Relaxed structures: Fm-3m LaTe(100) on Fm-3m Cu(111)

4 cells of LaTe(100) on 15 of Cu(111), with [01-1] along [3-41]; the film is strained by +1.4% and −2.4% in the plane and +0.4% along its normal. The learned potential PET-MAD placed the film on the substrate, for up to three pairs of terminations. DFT then relaxed up to 6 Å on each side of the interface, with the rest of the substrate held and the rest of the film rigid, and the same atoms of each slab alone.

The interface (90 Cu, 16 La and 16 Te atoms), relaxed in r2SCAN+rVV10:
122
Lattice="-2.5239 8.7432 0 -8.8338 -2.1858 0 0 0 36" pbc="T T F"
Cu -7.571 -1.462 6.567
Cu -8.833 0.724 6.567
Cu -6.309 0.724 6.567
Cu -3.785 0.724 6.567
Cu -1.261 0.724 6.567
Cu -10.095 2.909 6.567
Cu -7.571 2.909 6.567
Cu -5.047 2.909 6.567
Cu -2.523 2.909 6.567
Cu -8.833 5.095 6.567
Cu -6.309 5.095 6.567
Cu -3.785 5.095 6.567
Cu -7.571 7.281 6.567
Cu -5.047 7.281 6.567
Cu -2.523 7.281 6.567
Cu -8.834 -0.734 8.595
Cu -6.31 -0.734 8.595
Cu -3.786 -0.734 8.595
Cu -7.572 1.452 8.595
Cu -5.048 1.452 8.595
Cu -2.524 1.452 8.595
Cu -8.834 3.638 8.595
Cu -6.31 3.638 8.595
Cu -3.786 3.638 8.595
Cu -1.262 3.638 8.595
Cu -10.096 5.823 8.595
Cu -7.572 5.824 8.595
Cu -5.048 5.824 8.595
Cu -2.524 5.824 8.595
Cu -3.786 8.009 8.595
Cu -8.829 -2.184 10.627
Cu -7.567 0.002 10.627
Cu -5.043 0.002 10.627
Cu -2.519 0.002 10.627
Cu -8.829 2.188 10.627
Cu -6.305 2.188 10.627
Cu -3.781 2.188 10.627
Cu -1.257 2.188 10.627
Cu -10.091 4.374 10.627
Cu -7.567 4.374 10.627
Cu -5.043 4.374 10.627
Cu -2.519 4.374 10.627
Cu -8.829 6.559 10.627
Cu -6.305 6.559 10.627
Cu -3.781 6.559 10.627
Cu -7.572 -1.452 12.671
Cu -8.826 0.733 12.68
Cu -6.292 0.725 12.671
Cu -3.785 0.735 12.689
Cu -1.258 0.726 12.672
Cu -10.097 2.915 12.688
Cu -7.567 2.917 12.657
Cu -5.036 2.914 12.675
Cu -2.513 2.916 12.661
Cu -8.825 5.107 12.675
Cu -6.302 5.102 12.689
Cu -3.78 5.103 12.677
Cu -7.566 7.281 12.667
Cu -5.041 7.29 12.663
Cu -2.506 7.28 12.673
Cu -6.3 -0.751 14.693
Cu -8.85 -0.721 14.705
Cu -3.783 -0.732 14.693
Cu -7.538 1.469 14.695
Cu -5.057 1.474 14.736
Cu -2.513 1.472 14.712
Cu -8.819 3.641 14.683
Cu -6.314 3.627 14.706
Cu -3.751 3.639 14.689
Cu -1.263 3.634 14.734
Cu -10.078 5.845 14.708
Cu -7.563 5.835 14.749
Cu -2.538 5.828 14.737
Cu -5.047 5.854 14.715
Cu -3.764 7.992 14.698
Cu -5.018 4.363 16.624
Cu -7.544 -0.001 16.666
Cu -5.043 -0.021 16.7
Cu -2.503 -0.003 16.674
Cu -8.796 2.165 16.703
Cu -10.056 4.369 16.672
Cu -11.341 6.542 16.737
Cu -3.772 2.189 16.759
Cu -7.528 4.348 16.762
Cu -2.502 4.379 16.821
Cu -6.266 6.556 16.818
Cu -6.276 2.18 16.928
Cu -1.23 2.161 16.854
Cu -3.76 6.549 16.881
Cu -8.834 6.551 16.86
La -8.046 -0.844 19.347
La -3.635 0.237 19.313
La -9.331 3.521 19.316
La -4.908 4.596 19.336
Te -2.067 2.973 19.631
Te -7.733 6.244 19.63
Te -6.479 1.884 19.738
Te -3.332 7.337 19.696
Te -8.059 -0.857 22.761
Te -3.643 0.238 22.757
Te -9.322 3.517 22.757
Te -4.903 4.609 22.761
La -6.482 1.879 22.902
La -2.063 2.969 22.87
La -7.742 6.247 22.87
La -3.328 7.339 22.884
Te -6.485 1.878 26.002
Te -2.068 2.971 26.002
Te -7.747 6.25 26.002
Te -3.33 7.343 26.002
La -8.061 -0.856 26.159
La -3.644 0.237 26.159
La -9.323 3.516 26.159
La -4.906 4.609 26.159
La -6.474 1.878 29.081
La -2.057 2.971 29.081
La -7.736 6.249 29.081
La -3.319 7.342 29.081
Te -8.052 -0.855 29.505
Te -3.635 0.238 29.505
Te -9.314 3.516 29.505
Te -4.897 4.609 29.505

The strained slab of Fm-3m LaTe(100) alone (16 La and 16 Te atoms), relaxed in r2SCAN+rVV10:
32
Lattice="-2.5239 8.7432 0 -8.8338 -2.1858 0 0 0 24" pbc="T T F"
Te -6.549 1.912 6.938
Te -2.132 3.005 6.938
Te -7.811 6.284 6.938
Te -3.394 7.377 6.938
La -8.126 -0.82 7.419
La -3.71 0.273 7.419
La -9.388 3.552 7.419
La -4.971 4.645 7.419
La -6.553 1.912 10.286
La -2.136 3.005 10.286
La -7.815 6.284 10.286
La -3.398 7.377 10.286
Te -8.13 -0.82 10.508
Te -3.713 0.273 10.508
Te -9.392 3.551 10.508
Te -4.975 4.644 10.508
Te -6.554 1.915 13.544
Te -2.137 3.008 13.544
Te -7.816 6.287 13.544
Te -3.399 7.379 13.544
La -8.131 -0.819 13.702
La -3.714 0.274 13.702
La -9.393 3.552 13.702
La -4.976 4.645 13.702
La -6.544 1.914 16.624
La -2.127 3.007 16.624
La -7.806 6.286 16.624
La -3.389 7.379 16.624
Te -8.121 -0.818 17.048
Te -3.705 0.274 17.048
Te -9.383 3.553 17.048
Te -4.967 4.646 17.048
